Relaxed structures from a DFT study of these cases:
- an O vacancy with added NH near the interface of amorphous Al2O3 on amorphous InGaZnO4
- an O vacancy near the interface of amorphous Al2O3 on amorphous InGaZnO4

They can include metastable forms and reference structures, such as a clean host or a free molecule. Learned potentials proposed many of the starting structures, and made any amorphous part.

A periodic cell (Al52Ga20HIn20NO157Zn20, charge +4), relaxed in r2SCAN:
271
Lattice="11 0 0 0 11 0 0 0 25.6374" pbc="T T T"
O 0.287 9.906 0.25
Ga 8.293 3.745 0.267
O 7.579 9.47 0.252
In 2.593 3.95 0.51
Zn 6.94 0.229 0.722
Zn 3.552 0.539 0.702
O 5.7 7.168 0.661
Ga 5.695 5.281 1.096
O 8.981 5.299 1.112
In 3.578 7.508 1.101
In 9.423 9.092 1.064
O 5.852 3.233 1.188
In 10.972 6.14 1.175
O 1.402 7.718 1.159
O 3.845 5.381 1.364
O 9.129 2.769 1.636
O 3.355 9.812 1.631
O 0.397 0.963 1.744
O 3.084 2.2 1.671
Zn 0.052 2.884 1.651
Zn 1.476 9.647 1.849
O 0.937 4.485 2.206
O 5.833 0.303 2.399
O 9.652 7.532 2.541
O 8.787 10.634 2.453
Ga 5.802 2.139 2.596
O 6.407 5.557 2.886
Zn 8.451 5.827 2.966
Ga 10.367 0.3 3.1
O 4.318 7.692 3.114
Ga 2.854 2.033 3.469
Zn 8.877 2.881 3.542
O 0.398 9.732 3.502
In 4.285 9.896 3.518
O 7.168 2.139 3.844
O 1.06 6.726 3.75
O 4.603 2.718 3.915
Zn 4.976 4.72 3.969
Ga 1.338 4.878 3.998
Ga 10.732 7.989 3.98
In 7.37 10.934 4.125
O 2.933 0.385 4.231
O 9.386 4.571 4.246
Zn 2.879 7.128 4.266
In 6.057 7.333 4.31
O 1.642 3.022 4.388
O 10.118 1.491 4.485
O 6.031 9.391 4.498
O 3.21 5.211 4.601
O 7.953 6.9 5.01
Zn 1.598 10.189 5.031
O 2.957 8.831 5.122
Ga 5.716 2.446 5.512
O 8.775 10.081 5.458
O 6.167 4.272 5.579
Zn 0.153 2.955 5.682
O 10.662 8.152 5.786
O 6.578 0.91 5.93
O 0.859 4.924 5.935
In 8.349 5.007 5.964
O 5.07 6.823 6.149
In 2.801 4.097 6.431
In 9.765 0.569 6.465
O 4.146 2.389 6.616
In 8.671 8.266 6.582
Zn 0.304 6.564 6.737
O 0.83 10.784 6.723
In 3.873 8.288 6.938
Zn 2.742 0.943 7.038
O 9.726 2.663 7.026
O 1.514 2.552 7.2
Zn 5.705 5.374 7.319
O 4.139 10.392 7.274
O 9.422 6.32 7.393
O 1.747 7.711 7.602
In 6.352 10.822 7.635
O 7.454 4.463 7.792
O 7.036 8.819 7.772
Ga 0.806 9.324 7.878
O 8.432 0.431 8.12
O 4.04 4.547 8.116
In 8.085 2.558 8.505
O 6.078 1.884 8.63
Ga 4.397 2.677 8.572
O 10.109 9.077 8.611
In 0.25 3.067 8.796
Zn 8.567 5.541 9.016
O 3.307 1.148 9.089
O 4.176 8.331 9.074
O 5.918 6.124 9.202
Ga 3.86 10.24 9.167
O 1.939 9.777 9.349
O 10.915 1.175 9.615
O 9.44 3.841 9.636
Zn 2.207 7.632 9.566
In 6.314 8.17 9.623
O 5.684 10.383 9.773
O 1.707 3.895 10.027
In 9.341 10.926 9.958
Zn 1.632 0.548 10.091
Ga 4.571 5.238 10.104
Ga 9.98 7.926 10.113
O 8.307 7.09 10.198
O 0.466 6.923 10.35
O 4.511 3.38 10.39
Zn 6.115 1.237 10.522
O 8.056 1.521 10.571
O 3.17 6.391 10.7
Ga 2.884 2.999 11.243
O 9.751 9.384 11.29
In 1.174 5.324 11.563
O 2.161 1.388 11.714
In 9.213 2.869 11.66
O 5.48 5.882 11.812
Ga 4.216 7.527 11.833
Zn 7.548 6.279 11.91
O 5.884 8.466 11.919
O 3.333 9.272 11.875
O 5.167 1.14 12.165
O 0.004 3.615 12.26
O 8.185 4.557 12.377
Zn 5 10.268 12.371
O 2.846 4.276 12.561
O 10.045 1.128 12.803
Ga 0.884 1.323 13.027
Ga 9.758 8.936 13.079
O 8.28 7.735 13.19
Ga 2.147 9.262 13.261
Zn 4.329 5.214 13.358
O 0.548 8.274 13.363
O 3.556 7.049 13.466
Ga 5.813 2.01 13.594
O 0.516 5.628 13.57
O 7.656 2.247 13.826
N 5.72 3.899 13.809
Ga 6.68 8.425 13.763
O 1.457 10.818 13.944
Al 7.807 4.099 14.029
Al 0.08 4.003 14.066
O 6.224 10.176 14.05
O 1.054 2.55 14.328
Al 0.646 6.978 14.601
O 9.479 9.933 14.571
In 9.252 1.077 14.8
O 9.449 3.792 14.822
H 5.383 3.874 14.769
O 3.05 9.153 14.949
O 7.469 5.574 15.049
O 5.759 7.615 15.246
O 5.285 1.462 15.343
Al 3.678 7.483 15.301
O 4.183 5.66 15.401
O 2.011 6.733 15.633
O 10.227 7.234 15.581
Al 1.969 10.416 15.671
Al 6.161 10.941 15.65
O 3.083 3.397 15.867
Al 5.87 5.774 15.905
Al 8.68 6.481 16.044
Al 9.845 8.975 16.03
Al 1.422 2.504 16.086
O 0.667 4.273 16.059
Al 2.438 5.031 16.091
O 7.805 0.301 16.216
O 2.281 0.989 16.312
O 10.55 1.87 16.421
O 8.221 8.233 16.364
O 0.474 9.648 16.368
Al 4.57 2.711 16.467
Al 9.84 3.566 16.658
O 5.782 4.071 16.718
O 5.527 9.755 16.791
Al 6.563 8.261 16.956
O 8.107 2.778 17.234
O 8.941 5.135 17.192
O 3.942 7.66 17.263
O 6.657 6.412 17.405
Al 7.307 4.279 17.624
O 2.732 10.118 17.635
Al 7.907 1.127 17.787
O 2.497 5.221 17.854
Al 4.206 9.295 17.865
O 4.299 1.905 17.968
O 1.542 2.567 18.062
Al 0.979 9.563 18.084
Al 2.63 1.027 18.164
Al 2.751 6.873 18.348
O 10.331 3.502 18.496
O 1.373 7.922 18.562
O 10.199 9.083 18.585
O 6.496 0.527 18.669
O 9.348 0.791 18.748
Al 10.901 1.776 18.678
Al 1.175 4.278 18.669
O 6.781 8.517 18.732
O 0.907 0.193 18.831
O 0.13 5.719 18.968
Al 9.449 5.013 19.243
Al 7.215 6.791 19.166
O 7.479 4.718 19.331
Al 10.699 7.432 19.273
O 8.96 6.813 19.352
Al 5.123 1.499 19.506
O 4.563 9.331 19.643
Al 9.485 10.29 19.678
Al 6.398 9.971 19.82
O 3.331 0.862 19.907
O 3.488 6.725 19.947
O 1.911 4.214 20.355
O 5.971 6.383 20.367
O 0.46 1.902 20.463
O 5.983 2.797 20.478
O 8.005 10.19 20.547
Al 1.006 0.181 20.73
Al 6.165 4.614 20.804
Al 4.863 7.756 20.762
O 5.572 0.342 20.904
O 2.092 9.732 20.863
O 9.761 4.677 20.971
O 0.124 7.45 21.015
Al 3.778 10.464 20.973
Al 2.975 5.457 21.054
O 10.478 10.337 21.09
Al 1.326 2.973 21.501
O 6.213 8.777 21.476
O 4.394 4.581 21.671
Al 6.6 1.648 21.84
Al 0.052 5.73 21.849
Al 1.694 8.184 21.805
O 3.628 8.205 22.033
O 1.819 6.283 22.121
Al 7.604 9.612 22.169
O 8.265 2.322 22.262
O 7.19 4.843 22.316
Al 8.852 4.147 22.412
O 1.023 0.457 22.544
O 2.717 2.439 22.52
O 0.475 3.983 22.647
O 3.884 10.907 22.786
Al 4.158 3.361 22.944
Al 10.621 10.234 22.887
O 7.01 0.104 23.046
O 9.078 9.067 23.007
O 9.794 5.934 23.108
O 5.62 2.38 23.157
Al 2.489 0.838 23.331
O 0.778 8.843 23.287
O 5.034 6.428 23.648
Al 6.599 5.753 23.725
Al 4.162 7.913 23.669
Al 9.29 7.457 23.785
Al 5.365 10.826 23.777
Al 8.689 1.671 23.878
O 10.01 0.514 24.194
O 9.325 3.526 24.203
O 7.593 7.157 24.216
Al 0.114 3.924 24.342
O 5.38 9.117 24.272
O 4.075 3.477 24.71
O 2.837 8.039 24.787
O 2.159 0.521 24.989
Al 5.716 2.629 25.047
Al 1.056 8.389 25.033
O 6.709 4.606 25.11
O 7.527 1.952 25.221
O 1.008 5.142 25.227
Al 6.575 8.215 25.223
O 5.213 0.802 25.27
O 10.279 7.65 25.253
O 0.596 2.568 25.354
Al 0.449 0.737 25.507

A periodic cell (Al52Ga20HIn20NO157Zn20, charge +4), relaxed in r2SCAN:
271
Lattice="11 0 0 0 11 0 0 0 25.6374" pbc="T T T"
Ga 8.294 3.757 0.306
O 7.566 9.491 0.258
O 0.265 9.924 0.272
In 2.591 3.96 0.506
O 5.656 7.188 0.592
Zn 6.94 0.268 0.686
Zn 3.545 0.526 0.674
Ga 5.702 5.32 1.057
O 8.966 5.334 1.08
In 3.569 7.519 1.1
In 9.404 9.09 1.063
O 5.875 3.263 1.172
In 10.944 6.15 1.151
O 1.393 7.722 1.155
O 3.851 5.381 1.386
O 9.1 2.662 1.597
Zn 10.996 2.919 1.638
O 3.129 2.199 1.655
O 3.319 9.84 1.653
O 0.443 0.995 1.767
Zn 1.445 9.635 1.861
O 0.928 4.501 2.195
O 5.809 0.293 2.381
Ga 5.726 2.134 2.542
O 8.781 10.618 2.479
O 9.626 7.553 2.559
O 6.404 5.621 2.85
Zn 8.445 5.826 2.918
Ga 10.355 0.339 3.065
O 4.31 7.739 3.115
Ga 2.825 2.027 3.438
Zn 8.806 2.912 3.466
O 0.362 9.75 3.516
In 4.266 9.919 3.524
O 7.107 2.147 3.79
O 1.026 6.755 3.776
O 4.566 2.739 3.889
Zn 4.941 4.757 3.877
Ga 1.319 4.911 3.971
Ga 10.695 8.008 4.004
In 7.359 10.958 4.094
O 9.359 4.559 4.246
O 2.933 0.419 4.295
Zn 2.855 7.165 4.258
In 6.052 7.375 4.288
O 1.645 3.038 4.376
O 10.072 1.479 4.488
O 3.192 5.237 4.588
O 5.996 9.451 4.572
O 7.935 6.938 5.026
Zn 1.569 10.2 5.006
O 2.935 8.861 5.166
Ga 5.759 2.492 5.421
O 6.155 4.309 5.483
O 8.656 10.062 5.548
Zn 0.074 2.969 5.599
O 10.651 8.183 5.83
O 6.702 1.027 5.942
O 0.814 4.89 5.909
In 8.275 5.013 5.926
O 5.125 6.88 6.157
In 2.767 4.002 6.304
In 9.755 0.543 6.439
O 4.182 2.344 6.585
In 8.639 8.232 6.62
Zn 0.266 6.526 6.701
O 0.827 10.764 6.735
In 3.862 8.273 6.931
Zn 2.744 0.893 6.973
O 9.734 2.615 7.044
O 1.511 2.492 7.143
Zn 5.69 5.367 7.242
O 4.262 10.362 7.341
O 9.378 6.305 7.39
In 6.405 10.769 7.49
O 1.733 7.637 7.616
O 7.404 4.4 7.76
Ga 0.8 9.253 7.813
O 7.066 8.835 7.946
O 3.993 4.533 7.992
O 8.43 0.417 8.128
In 8.03 2.526 8.465
Ga 4.382 2.565 8.5
O 10.133 9.09 8.648
O 6.039 1.721 8.668
In 0.206 3.036 8.694
Zn 8.501 5.506 8.99
O 3.26 1.089 9.061
O 4.151 8.269 9.065
Ga 3.871 10.198 9.212
O 5.913 6.015 9.343
O 1.939 9.734 9.318
O 9.401 3.816 9.617
Zn 2.225 7.623 9.576
In 6.248 8.041 9.695
O 10.852 1.247 9.751
Ga 4.343 5.183 9.751
O 1.621 3.932 9.941
In 9.323 10.899 9.942
Zn 1.565 0.49 10.031
Ga 10.037 7.965 10.142
O 8.403 7.067 10.218
O 5.513 10.233 10.23
O 4.365 3.372 10.266
O 0.524 6.971 10.43
Zn 6.108 1.186 10.555
O 8.029 1.483 10.609
O 3.253 6.318 10.759
Ga 2.755 2.957 11.129
O 9.787 9.416 11.344
In 1.051 5.279 11.535
In 9.279 2.83 11.562
O 2.097 1.339 11.671
Ga 4.068 7.517 11.922
O 3.334 9.256 11.921
Zn 8.091 6.39 12.013
O 5.906 7.767 11.996
O 5.84 4.354 12.092
O 5.107 1.25 12.192
Zn 4.934 10.347 12.249
O 0.005 3.574 12.278
O 8.32 4.586 12.44
O 2.64 4.172 12.498
O 9.993 1.137 12.893
Ga 0.863 1.289 13.032
N 5.267 4.118 13.148
Ga 9.807 9.094 13.173
O 8.349 7.861 13.267
Ga 2.164 9.194 13.345
O 0.525 8.282 13.448
O 3.393 7.09 13.543
Ga 5.701 2.217 13.554
O 0.481 5.622 13.612
Zn 3.657 5.149 13.689
Ga 6.617 8.317 13.72
O 6.118 10.098 13.917
O 7.428 2.461 14.035
O 1.484 10.796 13.954
Al 0.186 3.951 14.06
Al 8.079 4.118 14.1
O 1.124 2.498 14.346
Al 0.572 6.968 14.671
O 9.529 10.003 14.719
In 9.261 1.136 14.877
O 9.582 3.639 14.851
O 7.455 5.547 14.959
O 3.093 9.187 15.015
O 5.739 7.585 15.239
O 4.992 1.411 15.305
H 4.007 1.145 15.361
Al 3.634 7.503 15.4
Al 6.112 10.854 15.53
O 4.124 5.705 15.56
O 1.95 6.755 15.707
O 10.177 7.235 15.683
Al 1.986 10.423 15.698
O 3.102 3.469 15.844
Al 5.859 5.764 15.857
O 7.66 0.4 16.123
Al 1.471 2.489 16.099
O 0.702 4.255 16.086
Al 8.586 6.53 16.139
O 2.495 1.019 16.217
Al 2.39 5.08 16.221
Al 9.867 8.986 16.184
O 8.176 8.313 16.354
O 0.537 9.649 16.394
O 10.639 1.833 16.5
Al 4.559 2.909 16.591
O 5.874 4.07 16.627
Al 9.925 3.553 16.707
O 5.489 9.753 16.734
Al 6.53 8.268 16.947
O 8.947 5.079 17.109
O 8.152 2.727 17.238
O 6.756 6.41 17.309
O 3.947 7.675 17.327
Al 7.372 4.232 17.605
O 2.763 10.165 17.647
Al 7.85 1.086 17.776
Al 4.222 9.312 17.909
O 4.338 1.994 18.013
O 1.599 2.557 18.036
O 2.538 5.209 17.954
Al 1.028 9.56 18.113
Al 2.678 1.039 18.212
Al 2.78 6.874 18.449
O 10.355 3.482 18.516
O 10.193 9.065 18.488
Al 10.889 1.741 18.623
O 1.402 7.927 18.591
O 6.454 0.474 18.652
O 9.327 0.724 18.676
Al 1.172 4.27 18.736
O 6.727 8.491 18.708
O 0.917 0.202 18.804
O 0.123 5.715 18.88
Al 7.219 6.773 19.15
O 7.498 4.713 19.291
Al 9.471 5.022 19.257
O 8.957 6.816 19.269
Al 10.716 7.404 19.272
Al 5.145 1.47 19.555
Al 9.473 10.248 19.646
O 4.559 9.313 19.667
O 3.385 0.819 19.903
Al 6.377 9.932 19.855
O 3.488 6.721 20.042
O 5.969 6.351 20.326
O 0.463 1.911 20.416
O 1.881 4.225 20.405
O 6.035 2.777 20.469
O 8.004 10.144 20.519
Al 0.97 0.195 20.722
Al 6.162 4.594 20.814
Al 4.882 7.714 20.837
O 2.028 9.739 20.817
O 5.608 0.322 20.929
O 9.779 4.709 20.968
O 0.105 7.456 21.001
Al 3.738 10.373 21.018
Al 2.959 5.447 21.14
O 10.448 10.357 21.064
Al 1.276 2.966 21.522
O 6.242 8.745 21.469
O 4.397 4.529 21.645
Al 1.645 8.18 21.79
Al 6.64 1.643 21.854
Al 0.065 5.78 21.858
O 3.623 8.366 22.012
O 1.837 6.304 22.198
Al 7.611 9.611 22.17
O 8.291 2.344 22.272
O 7.199 4.856 22.303
Al 8.882 4.198 22.428
O 0.996 0.489 22.518
O 2.686 2.45 22.523
O 0.433 3.979 22.66
O 3.865 10.948 22.784
Al 4.15 3.337 22.933
Al 10.607 10.25 22.878
O 7.022 0.104 23.038
O 9.084 9.082 23.007
O 5.613 2.36 23.143
O 9.784 5.941 23.114
Al 2.459 0.851 23.325
O 0.776 8.879 23.285
O 5.038 6.514 23.436
Al 4.147 7.972 23.645
Al 6.568 5.793 23.686
Al 9.279 7.465 23.786
Al 5.361 10.88 23.758
Al 8.72 1.723 23.895
O 10.018 0.537 24.201
O 9.326 3.545 24.23
O 7.574 7.19 24.197
O 5.37 9.168 24.257
Al 0.111 3.94 24.359
O 4.074 3.5 24.693
O 2.836 8.066 24.787
O 2.138 0.513 24.979
Al 5.726 2.669 25.029
Al 1.05 8.413 25.027
O 6.678 4.634 25.072
O 7.508 1.97 25.193
O 1.016 5.159 25.226
O 10.276 7.673 25.245
Al 6.558 8.253 25.203
O 5.204 0.834 25.265
O 0.613 2.584 25.364
Al 0.444 0.752 25.525

A periodic cell (Al52Ga20HIn20NO157Zn20, charge +3, net moment 1 μB), relaxed in r2SCAN:
271
Lattice="11 0 0 0 11 0 0 0 25.6374" pbc="T T T"
Ga 8.3 3.706 0.284
O 7.55 9.472 0.307
O 0.259 9.907 0.254
O 5.553 7.148 0.386
In 2.567 3.939 0.474
Zn 6.903 0.256 0.674
Zn 3.55 0.521 0.663
Ga 5.677 5.312 1.009
O 8.914 5.309 1.037
In 10.913 6.124 1.132
In 3.531 7.497 1.097
O 1.371 7.705 1.129
In 9.409 9.082 1.073
O 5.902 3.28 1.165
O 3.829 5.362 1.362
O 3.13 2.204 1.629
O 9.112 2.635 1.594
Zn 0.005 2.89 1.633
O 3.329 9.814 1.615
O 0.446 0.967 1.755
Zn 1.454 9.643 1.836
O 0.908 4.489 2.178
O 5.809 0.297 2.369
Ga 5.76 2.137 2.536
O 9.633 7.511 2.537
O 8.801 10.594 2.494
O 6.389 5.651 2.79
Zn 8.427 5.792 2.892
Ga 10.376 0.316 3.076
O 4.339 7.723 3.073
Ga 2.837 2.025 3.414
Zn 8.839 2.886 3.469
O 0.381 9.721 3.495
In 4.284 9.909 3.488
O 1.067 6.744 3.729
O 7.135 2.13 3.781
O 4.579 2.726 3.868
Zn 4.957 4.75 3.855
Ga 1.328 4.9 3.954
Ga 10.718 7.97 3.974
In 7.381 10.954 4.107
O 2.929 0.394 4.217
O 9.356 4.559 4.212
Zn 2.892 7.142 4.242
In 6.07 7.366 4.279
O 1.651 3.029 4.351
O 10.099 1.461 4.493
O 6.015 9.438 4.532
O 3.205 5.216 4.57
O 7.94 6.919 5.025
Zn 1.593 10.181 4.99
O 2.967 8.848 5.12
Ga 5.74 2.485 5.425
O 6.166 4.297 5.441
Zn 0.104 2.949 5.606
O 8.686 10.071 5.554
O 10.65 8.141 5.785
O 6.662 1.004 5.925
O 0.823 4.897 5.883
In 8.312 4.999 5.923
O 5.11 6.855 6.118
In 2.767 4.009 6.314
In 9.792 0.535 6.474
O 4.173 2.351 6.59
In 8.666 8.225 6.614
Zn 0.28 6.527 6.714
O 0.871 10.745 6.718
In 3.875 8.275 6.899
Zn 2.722 0.905 7.021
O 9.717 2.63 7.016
O 1.497 2.506 7.136
Zn 5.702 5.354 7.203
O 4.256 10.363 7.321
O 9.39 6.281 7.396
In 6.408 10.757 7.494
O 1.747 7.652 7.603
O 7.394 4.387 7.723
O 7.058 8.809 7.895
Ga 0.84 9.275 7.855
O 4.019 4.537 7.989
O 8.42 0.408 8.118
In 8.017 2.514 8.455
Ga 4.386 2.573 8.523
O 10.14 9.083 8.594
O 6.035 1.719 8.668
In 0.16 3.032 8.707
Zn 8.461 5.489 9.003
O 4.183 8.243 9.001
O 3.286 1.081 9.057
Ga 3.896 10.169 9.197
O 5.976 5.993 9.356
O 1.979 9.721 9.351
O 10.929 1.112 9.49
O 9.329 3.77 9.632
Zn 2.278 7.603 9.573
Ga 4.384 5.192 9.743
In 6.266 8.038 9.678
O 1.583 3.971 9.877
In 9.351 10.914 9.941
Zn 1.618 0.499 10.064
Ga 10.035 7.977 10.104
O 8.401 7.101 10.177
O 5.543 10.182 10.187
O 4.371 3.397 10.295
O 0.53 6.992 10.376
Zn 6.097 1.127 10.545
O 8.017 1.428 10.588
O 3.32 6.338 10.728
Ga 2.716 3.049 11.115
O 9.868 9.429 11.307
In 0.907 5.298 11.488
O 2.078 1.419 11.666
In 9.044 2.833 11.683
O 3.4 9.186 11.928
Zn 8.004 6.465 11.998
Ga 4.139 7.434 11.975
O 5.977 7.702 12.01
O 5.13 1.195 12.172
O 10.856 3.587 12.157
Zn 4.954 10.312 12.298
O 2.458 4.273 12.426
O 8.237 4.673 12.401
O 10.035 1.125 12.851
Ga 0.877 1.29 13.055
Ga 9.859 9.114 13.144
O 8.392 7.929 13.217
Ga 2.188 9.109 13.318
O 0.538 8.238 13.459
Ga 5.793 2.116 13.562
N 5.1 3.892 13.561
O 0.338 5.615 13.625
O 3.403 7.012 13.556
O 7.611 2.42 13.746
Zn 3.522 5.015 13.748
Ga 6.682 8.327 13.763
Al 0.017 3.937 13.893
O 6.165 10.097 13.917
O 1.492 10.741 13.88
O 6.085 4.681 14.02
Al 7.948 4.233 14.089
O 1.061 2.606 14.328
Al 0.55 6.928 14.709
O 9.559 10.035 14.674
In 9.236 1.187 14.826
O 9.529 3.672 14.859
O 3.068 9.127 15.008
O 7.75 5.708 15.095
H 3.099 1.287 15.228
O 5.766 7.56 15.221
O 5.214 1.466 15.273
Al 3.65 7.45 15.412
Al 6.131 10.925 15.524
O 4.146 5.701 15.632
Al 5.946 5.678 15.691
O 1.957 6.698 15.691
Al 1.957 10.354 15.653
O 10.236 7.3 15.792
O 2.442 1.044 15.896
O 3.105 3.431 15.909
O 7.73 0.389 16.119
Al 1.413 2.562 16.117
Al 9.844 9.043 16.144
Al 2.49 5.082 16.307
Al 8.674 6.579 16.315
O 0.738 4.271 16.386
O 8.186 8.362 16.415
O 0.507 9.709 16.421
O 10.65 1.841 16.476
Al 4.644 2.763 16.489
O 5.898 4.024 16.638
Al 9.92 3.555 16.734
O 5.511 9.771 16.686
Al 6.495 8.24 16.926
O 8.185 2.751 17.233
O 9.012 5.084 17.249
O 6.766 6.377 17.321
O 3.941 7.756 17.329
Al 7.366 4.262 17.602
O 2.738 10.319 17.552
Al 7.886 1.101 17.758
Al 4.211 9.424 17.837
O 4.314 1.891 17.98
O 1.617 2.466 18.036
O 2.609 5.268 18.038
Al 1.023 9.575 18.132
Al 2.69 1.058 18.41
Al 2.886 6.933 18.532
O 10.236 9.072 18.548
O 6.496 0.502 18.645
O 10.385 3.458 18.561
Al 1.152 4.305 18.621
O 1.468 7.961 18.633
O 9.347 0.723 18.687
Al 10.899 1.734 18.664
O 6.672 8.477 18.695
O 0.927 0.189 18.88
O 0.126 5.74 18.896
Al 7.199 6.798 19.132
Al 9.468 5.028 19.226
O 8.944 6.836 19.25
O 7.507 4.667 19.308
Al 10.722 7.417 19.277
Al 5.17 1.436 19.547
O 4.527 9.542 19.558
Al 9.463 10.243 19.654
Al 6.33 9.902 19.827
O 3.389 0.878 20.044
O 3.581 6.731 20.142
O 1.864 4.202 20.349
O 6.055 6.313 20.382
O 0.433 1.887 20.465
O 6.024 2.776 20.452
O 7.982 10.074 20.48
Al 0.92 0.181 20.779
Al 6.233 4.558 20.761
O 1.97 9.732 20.819
O 5.693 0.341 20.954
O 9.758 4.733 20.957
O 0.074 7.468 21.014
Al 3.702 10.291 21.026
Al 2.942 5.4 21.101
O 10.383 10.377 21.112
Al 4.987 7.458 21.245
Al 1.262 2.987 21.493
O 6.205 8.767 21.487
O 4.388 4.505 21.658
Al 6.663 1.661 21.798
Al 0.043 5.785 21.833
Al 1.623 8.169 21.777
O 3.596 8.477 22.013
Al 7.609 9.625 22.144
O 8.294 2.352 22.239
O 1.831 6.291 22.158
O 7.193 4.821 22.305
Al 8.889 4.191 22.422
O 2.636 2.441 22.531
O 0.971 0.433 22.573
O 0.412 3.985 22.641
O 3.865 10.965 22.783
Al 4.134 3.277 22.893
Al 10.576 10.219 22.906
O 5.1 6.729 23.049
O 9.052 9.064 23.021
O 7.123 0.142 23.07
O 5.587 2.269 23.128
O 9.773 5.931 23.117
Al 2.445 0.837 23.325
O 0.745 8.836 23.29
Al 6.525 5.82 23.612
Al 4.135 8.127 23.649
Al 5.392 0.001 23.705
Al 8.649 1.643 23.846
Al 9.257 7.449 23.78
O 9.982 0.513 24.219
O 9.311 3.524 24.216
O 7.537 7.188 24.174
O 5.393 9.261 24.247
Al 0.089 3.922 24.338
O 4.063 3.501 24.653
O 2.83 8.052 24.774
O 2.135 0.505 24.985
Al 5.718 2.706 25.017
O 6.566 4.645 24.988
Al 1.028 8.388 25.02
O 7.492 1.992 25.18
O 0.993 5.147 25.207
O 10.241 7.658 25.249
Al 6.553 8.287 25.172
O 5.208 0.865 25.271
O 0.611 2.574 25.35
Al 0.432 0.74 25.508
